Relaxed crystal structures

MnO (P63/mmc), relaxed in r2SCAN+U:
{"group": "P6_3/mmc", "cell": {"a": 3.144, "c": 25.647}, "sites": [["Mn", "2a", 0, 0, 0], ["Mn", "4f", "2/3", "1/3", 0.0991], ["Mn", "4f", "1/3", "2/3", 0.1981], ["O", "4f", "1/3", "2/3", 0.0496], ["O", "4e", 0, 0, 0.1487], ["O", "2d", "2/3", "1/3", 0.25]]}
